Relaxed structures: Imm2 Cu2SnTe3(010) on Cmcm CaSO4(100)

5 cells of Cu2SnTe3(010) on 3 of CaSO4(100), with [001] along [010]; the film is strained by +2.4% and −3.8% in the plane and +0.2% along its normal. The learned potential PET-MAD placed the film on the substrate, for up to three pairs of terminations. DFT then relaxed up to 6 Å on each side of the interface, with the rest of the substrate held and the rest of the film rigid, and the same atoms of each slab alone.

The strained slab of Imm2 Cu2SnTe3(010) alone (20 Cu, 10 Sn and 30 Te atoms), relaxed in r2SCAN+rVV10:
60
Lattice="6.1802 0 0 0 20.9137 0 0 0 25.6" pbc="T T F"
Te 0.561 1.029 7.146
Te 0.577 9.4 7.138
Te 0.575 17.762 7.147
Te 0.565 5.214 7.156
Te 0.559 13.572 7.15
Cu 1.69 3.117 7.928
Cu 1.676 7.311 7.947
Cu 1.702 11.489 7.936
Cu 1.686 15.663 7.927
Cu 1.692 19.858 7.94
Sn 5.429 9.389 9.536
Sn 5.424 17.75 9.54
Sn 5.425 1.032 9.553
Te 3.503 3.119 9.646
Sn 5.418 5.21 9.557
Te 3.513 7.306 9.641
Sn 5.418 13.574 9.552
Te 3.51 15.67 9.637
Te 3.512 19.847 9.644
Te 3.513 11.476 9.651
Cu 2.142 3.119 11.813
Cu 2.145 7.305 11.81
Cu 2.131 11.484 11.819
Cu 2.149 15.671 11.806
Cu 2.142 19.848 11.811
Te 0.718 1.027 11.908
Te 0.717 5.213 11.908
Te 0.714 9.391 11.901
Te 0.72 13.581 11.907
Te 0.716 17.758 11.904
Te 3.813 3.118 13.727
Te 3.813 7.3 13.727
Te 3.813 11.483 13.727
Te 3.813 15.666 13.727
Te 3.813 19.849 13.727
Cu 5.243 1.025 13.85
Cu 5.243 5.208 13.85
Cu 5.243 9.39 13.85
Cu 5.243 13.573 13.85
Cu 5.243 17.756 13.85
Te 0.433 1.024 16.024
Te 0.433 5.206 16.024
Te 0.433 9.389 16.024
Te 0.433 13.572 16.024
Te 0.433 17.755 16.024
Sn 2.341 3.117 16.094
Sn 2.341 7.3 16.094
Sn 2.341 11.482 16.094
Sn 2.341 15.665 16.094
Sn 2.341 19.848 16.094
Cu 4.784 1.023 17.74
Cu 4.784 5.205 17.74
Cu 4.784 9.388 17.74
Cu 4.784 13.571 17.74
Cu 4.784 17.754 17.74
Te 3.638 3.116 18.509
Te 3.638 7.299 18.509
Te 3.638 11.482 18.509
Te 3.638 15.665 18.509
Te 3.638 19.847 18.509
